Relaxed point defects in TiFeCo2 (P4/mmm)

Each is one defect in a periodic cell, named by the atoms that it adds and removes. Nearby atoms may have rearranged, and its site needn't be the most stable one. Unless it was free, the lattice is the bulk crystal's, which may come from another functional.

One interstitial H atom (Co32Fe16HTi16, net moment 92.8 μB), relaxed in r2SCAN with the lattice free:
65
Lattice="-5.8472 -5.8472 0 5.8472 0 -11.6426 23.3888 0.0001 -23.2853" pbc="T T T"
Co 21.921 -4.385 -31.882
Co 24.839 -1.467 -31.882
Fe 20.453 -5.846 -30.507
Fe 23.37 -2.916 -30.494
Co 21.914 -4.385 -29.113
Co 24.839 -1.46 -29.113
Fe 17.532 -5.846 -27.73
Fe 20.453 -2.925 -27.73
Co 18.992 -4.385 -26.35
Co 21.916 -1.462 -26.355
Ti 14.605 -5.845 -24.818
Ti 17.521 -2.914 -24.839
Ti 20.463 -2.914 -24.839
Ti 23.368 -0.009 -24.839
Co 18.992 -4.385 -23.442
Co 16.075 -4.385 -23.306
Co 18.992 -1.468 -23.306
Co 21.916 -1.462 -23.295
Ti 11.687 -5.844 -21.773
Ti 14.603 -5.844 -21.773
Ti 14.603 -2.927 -21.773
Ti 17.512 -2.905 -21.775
Co 10.216 -4.385 -20.239
Co 13.145 -4.385 -20.243
Co 13.145 -1.457 -20.239
Co 16.069 -1.462 -20.247
Fe 11.684 -5.846 -18.865
Fe 11.684 -2.924 -18.865
Fe 14.606 -2.924 -18.865
Fe 14.615 -0.008 -18.851
Co 10.224 -4.385 -17.471
Co 13.145 -4.385 -17.474
Co 13.145 -1.464 -17.471
Co 16.069 -1.462 -17.471
Fe 5.837 -5.846 -16.082
Fe 8.759 -5.846 -16.082
Fe 8.759 -2.924 -16.082
Fe 11.684 -2.925 -16.087
Co 7.298 -4.385 -14.702
Co 10.22 -4.385 -14.709
Co 10.221 -1.462 -14.713
Co 13.145 -1.46 -14.709
Ti 5.838 -5.845 -13.175
Ti 5.838 -2.925 -13.175
Ti 8.758 -2.925 -13.175
Ti 8.769 -0.009 -13.196
Co 4.368 -4.385 -11.664
Co 7.298 -4.385 -11.652
Co 7.298 -1.455 -11.664
Co 10.221 -1.462 -11.652
H 1.451 -4.385 -10.138
Ti 2.931 -2.905 -10.132
Ti 5.84 -2.927 -10.131
Ti 5.817 -0.019 -10.132
Ti 8.778 -0.019 -10.132
Co 4.374 -1.462 -8.604
Co 1.451 -4.385 -8.501
Fe 2.92 -2.916 -7.208
Fe 5.828 -0.008 -7.208
Co 1.451 -4.385 -5.818
Co 4.374 -1.462 -5.829
Fe -2.936 -5.846 -4.444
Fe -0.01 -2.925 -4.44
Co -1.471 -4.385 -3.066
Co 1.451 -1.464 -3.066
